Relaxed structures: Fm-3m NaCl(100) on P-4m2 InGaP2(001) [zincblende (100)]

2 cells of NaCl(100) on 2 of InGaP2(001), with [010] along [110]; the film is strained by +1.5% and +1.5% in the plane and −0.4% along its normal. The learned potential PET-MAD placed the film on the substrate, for up to three pairs of terminations. DFT then relaxed up to 6 Å on each side of the interface, with the rest of the substrate held and the rest of the film rigid, and the same atoms of each slab alone.

The interface (14 Cl, 8 Ga, 8 In, 14 Na and 16 P atoms), relaxed in r2SCAN+rVV10:
60
Lattice="3.9847 3.9847 0 -3.9847 3.9847 0 0 0 53.76" pbc="T T F"
In -0.005 0.008 6.985
P -0.003 2.363 7.322
P -0.003 5.621 7.322
Ga 1.988 1.993 8.713
Ga 1.987 5.978 8.713
P -2.006 3.985 10.045
P 2.007 3.985 10.046
In 0 0 11.592
In 0 3.985 11.592
P 0 1.992 13.14
P 0 5.977 13.14
Ga -1.992 1.992 14.447
Ga 1.992 1.992 14.447
P -1.992 3.985 15.753
P 1.992 3.985 15.753
In 0 0 17.302
In 0 3.985 17.302
P 0 1.992 18.85
P 0 5.977 18.85
Ga -1.992 1.992 20.156
Ga 1.992 1.992 20.156
P -1.992 3.985 21.463
P 1.992 3.985 21.463
In 0 0 23.011
In 0 3.985 23.011
P 0 2.005 24.554
P 0 5.964 24.554
Ga -1.992 1.993 25.877
Ga 1.992 1.993 25.877
P -2.336 3.985 27.236
P 2.336 3.985 27.235
In 0 3.986 27.781
Cl 0.001 2.174 30.17
Na -2.223 3.99 30.19
Na 2.226 3.99 30.189
Cl 0.002 5.804 30.169
Na 0.004 2.061 32.947
Cl -2.042 3.994 32.941
Cl 2.049 3.994 32.941
Na 0.004 5.927 32.947
Cl 0.006 2.004 35.714
Na -1.987 3.997 35.714
Na 1.998 3.997 35.714
Cl 0.006 5.989 35.714
Na 0.006 2.004 38.48
Cl -1.987 3.997 38.48
Cl 1.998 3.997 38.48
Na 0.006 5.989 38.48
Cl 0.006 2.004 41.245
Na -1.987 3.997 41.245
Na 1.998 3.997 41.245
Cl 0.006 5.989 41.245
Na 0.017 2.009 44.03
Cl -1.986 3.995 43.999
Cl 1.999 3.995 43.999
Na 0.017 5.994 44.03
Na -1.983 3.995 46.724
Na 2.001 3.995 46.724
Cl 0.008 2.001 46.827
Cl 0.008 5.986 46.827

The strained slab of Fm-3m NaCl(100) alone (14 Cl and 14 Na atoms), relaxed in r2SCAN+rVV10:
28
Lattice="3.9847 3.9847 0 -3.9847 3.9847 0 0 0 30.24" pbc="T T F"
Cl -0.005 1.998 6.776
Cl -0.005 5.982 6.778
Na -1.995 3.986 6.882
Na 1.987 3.99 6.879
Na -0.001 2.002 9.561
Cl -1.995 3.998 9.6
Cl 1.99 3.997 9.598
Na -0.004 5.993 9.561
Cl 0.001 2.005 12.352
Na -1.991 3.997 12.352
Na 1.994 3.997 12.352
Cl 0.001 5.989 12.352
Na 0.001 2.005 15.117
Cl -1.991 3.997 15.117
Cl 1.994 3.997 15.117
Na 0.001 5.989 15.117
Cl 0.001 2.005 17.883
Na -1.991 3.997 17.883
Na 1.994 3.997 17.883
Cl 0.001 5.989 17.883
Cl -1.99 3.995 20.636
Cl 1.995 3.995 20.636
Na 0.013 2.01 20.667
Na 0.013 5.994 20.667
Na -1.988 3.996 23.362
Na 1.997 3.996 23.362
Cl 0.004 2.002 23.465
Cl 0.004 5.986 23.465

The interface (14 Cl, 8 Ga, 8 In, 14 Na and 16 P atoms), relaxed in r2SCAN+rVV10:
60
Lattice="3.9847 3.9847 0 -3.9847 3.9847 0 0 0 53.76" pbc="T T F"
Ga -1.991 5.976 6.919
P -1.991 3.791 7.005
P 1.992 4.178 7.005
In -0.001 3.982 8.646
In -0.001 7.968 8.644
P -0.002 1.989 10.204
P 0.003 5.975 10.204
Ga -1.992 1.992 11.501
Ga 1.992 1.992 11.501
P -1.992 3.985 12.808
P 1.992 3.985 12.808
In 0 0 14.356
In 0 3.985 14.356
P 0 1.992 15.904
P 0 5.977 15.904
Ga -1.992 1.992 17.211
Ga 1.992 1.992 17.211
P -1.992 3.985 18.517
P 1.992 3.985 18.517
In 0 0 20.065
In 0 3.985 20.065
P 0 1.992 21.613
P 0 5.977 21.613
Ga -1.992 1.992 22.92
Ga 1.992 1.992 22.92
P -1.992 3.987 24.217
P 1.992 3.984 24.226
In -0.008 3.971 25.776
In 0.008 7.957 25.776
P 0.195 1.988 27.38
P -0.195 5.973 27.38
Ga 1.993 5.905 27.736
Cl 1.993 4.339 30.151
Na 0.164 2.211 30.282
Cl -1.991 4.054 30.267
Na -0.162 6.197 30.283
Cl 0.044 2.234 33.021
Na -1.99 4.182 33.008
Na 1.994 4.277 33.005
Cl -0.041 6.218 33.022
Na 0.001 2.248 35.785
Cl -1.991 4.24 35.785
Cl 1.994 4.24 35.785
Na 0.001 6.233 35.785
Cl 0.001 2.248 38.55
Na -1.991 4.24 38.55
Na 1.994 4.24 38.55
Cl 0.001 6.233 38.55
Na 0.001 2.248 41.316
Cl -1.991 4.24 41.316
Cl 1.994 4.24 41.316
Na 0.001 6.233 41.316
Cl 0.003 2.247 44.069
Na -1.98 4.245 44.1
Na 2.005 4.245 44.1
Cl 0.003 6.231 44.069
Na 0.005 2.247 46.795
Na 0.005 6.231 46.795
Cl -1.988 4.237 46.897
Cl 1.996 4.237 46.897
